Relaxed crystal structures

Ba2ZnTaO6 (Fm-3m), relaxed in r2SCAN:
{"group": "Fm-3m", "cell": {"a": 8.163}, "sites": [["Ba", "8c", 0.25, 0.25, 0.25], ["Zn", "4b", 0.5, 0.5, 0.5], ["Ta", "4a", 0, 0, 0], ["O", "24e", 0.2433, 0, 0]]}

Ag3Ta4O12 (Im-3), relaxed in r2SCAN:
{"group": "Im-3", "cell": {"a": 7.782}, "sites": [["Ag", "6b", 0, 0.5, 0.5], ["Ta", "8c", 0.25, 0.25, 0.25], ["O", "24g", 0, 0.2112, 0.2867]]}

Ag4GaTa3O12 (R-3), relaxed in r2SCAN:
{"group": "R-3", "cell": {"a": 10.928, "c": 6.726}, "sites": [["Ag", "3a", 0, 0, 0], ["Ag", "9e", 0.5, 0, 0], ["Ga", "3b", 0, 0, 0.5], ["Ta", "9d", 0.5, 0, 0.5], ["O", "18f", 0.1659, 0.1282, 0.3259], ["O", "18f", 0.0297, 0.2611, 0.0594]]}

BaAg3ZnTa3O12 (R-3), relaxed in r2SCAN:
{"group": "R-3", "cell": {"a": 11.18, "c": 6.768}, "sites": [["Ba", "3a", 0, 0, 0], ["Ag", "9e", 0.5, 0, 0], ["Zn", "3b", 0, 0, 0.5], ["Ta", "9d", 0.5, 0, 0.5], ["O", "18f", 0.1726, 0.1349, 0.3191], ["O", "18f", 0.0293, 0.2583, 0.0605]]}

Ag4GaTa3O12 (P21/m), relaxed in r2SCAN:
{"group": "P2_1/m", "cell": {"a": 7.727, "b": 7.772, "c": 7.74, "beta": 89.86}, "sites": [["Ga", "2a", 0, 0, 0], ["Ta", "2b", 0.5, 0, 0], ["Ta", "2c", 0, 0, 0.5], ["Ta", "2d", 0.5, 0, 0.5], ["Ag", "2e", 0.2301, 0.25, 0.2312], ["Ag", "2e", 0.7592, 0.25, 0.2397], ["Ag", "2e", 0.2327, 0.25, 0.7618], ["Ag", "2e", 0.7611, 0.25, 0.7658], ["O", "2e", 0.9587, 0.25, 0.0513], ["O", "2e", 0.5411, 0.25, 0.0502], ["O", "2e", 0.9547, 0.25, 0.45], ["O", "2e", 0.5457, 0.25, 0.4468], ["O", "4f", 0.747, 0.9552, 0.0346], ["O", "4f", 0.7483, 0.9499, 0.4644], ["O", "4f", 0.958, 0.0402, 0.7465], ["O", "4f", 0.5446, 0.0433, 0.7482]]}

KAg3GaTa3O12 (P21/m), relaxed in r2SCAN:
{"group": "P2_1/m", "cell": {"a": 7.747, "b": 7.8, "c": 7.759, "beta": 90.18}, "sites": [["Ga", "2a", 0, 0, 0], ["Ta", "2b", 0.5, 0, 0], ["Ta", "2c", 0, 0, 0.5], ["Ta", "2d", 0.5, 0, 0.5], ["K", "2e", 0.2398, 0.25, 0.2402], ["Ag", "2e", 0.7609, 0.25, 0.2391], ["Ag", "2e", 0.2328, 0.25, 0.7623], ["Ag", "2e", 0.7624, 0.25, 0.7673], ["O", "2e", 0.9521, 0.25, 0.0431], ["O", "2e", 0.5396, 0.25, 0.0487], ["O", "2e", 0.9569, 0.25, 0.4508], ["O", "2e", 0.544, 0.25, 0.4486], ["O", "4f", 0.7463, 0.9559, 0.0371], ["O", "4f", 0.748, 0.9508, 0.4641], ["O", "4f", 0.9601, 0.0381, 0.7459], ["O", "4f", 0.5455, 0.0401, 0.7484]]}

KAg3GaTa3O12 (P21/m), relaxed in PBEsol:
{"group": "P2_1/m", "cell": {"a": 7.732, "b": 7.763, "c": 7.738, "beta": 90.29}, "sites": [["Ga", "2a", 0, 0, 0], ["Ta", "2b", 0.5, 0, 0], ["Ta", "2c", 0, 0, 0.5], ["Ta", "2d", 0.5, 0, 0.5], ["K", "2e", 0.2387, 0.25, 0.2391], ["Ag", "2e", 0.7589, 0.25, 0.2407], ["Ag", "2e", 0.2333, 0.25, 0.7601], ["Ag", "2e", 0.7623, 0.25, 0.7695], ["O", "2e", 0.9491, 0.25, 0.0433], ["O", "2e", 0.5396, 0.25, 0.0513], ["O", "2e", 0.9561, 0.25, 0.4493], ["O", "2e", 0.5447, 0.25, 0.4464], ["O", "4f", 0.7458, 0.9524, 0.0407], ["O", "4f", 0.7478, 0.9479, 0.4617], ["O", "4f", 0.956, 0.0392, 0.7456], ["O", "4f", 0.5496, 0.0416, 0.7484]]}

KAg3GaTa3O12 (R-3), relaxed in r2SCAN:
{"group": "R-3", "cell": {"a": 10.979, "c": 6.721}, "sites": [["K", "3a", 0, 0, 0], ["Ag", "9e", 0.5, 0, 0], ["Ga", "3b", 0, 0, 0.5], ["Ta", "9d", 0.5, 0, 0.5], ["O", "18f", 0.1674, 0.1284, 0.3277], ["O", "18f", 0.0289, 0.2599, 0.0584]]}

KAg3GaTa3O12 (R-3m), relaxed in r2SCAN:
{"group": "R-3m", "cell": {"a": 7.354, "c": 17.612}, "sites": [["K", "3b", 0, 0, 0.5], ["Ag", "9e", 0.5, 0, 0], ["Ga", "3a", 0, 0, 0], ["Ta", "9d", 0.5, 0, 0.5], ["O", "18h", 0.8587, 0.1413, 0.0538], ["O", "18h", 0.127, 0.873, 0.1824]]}
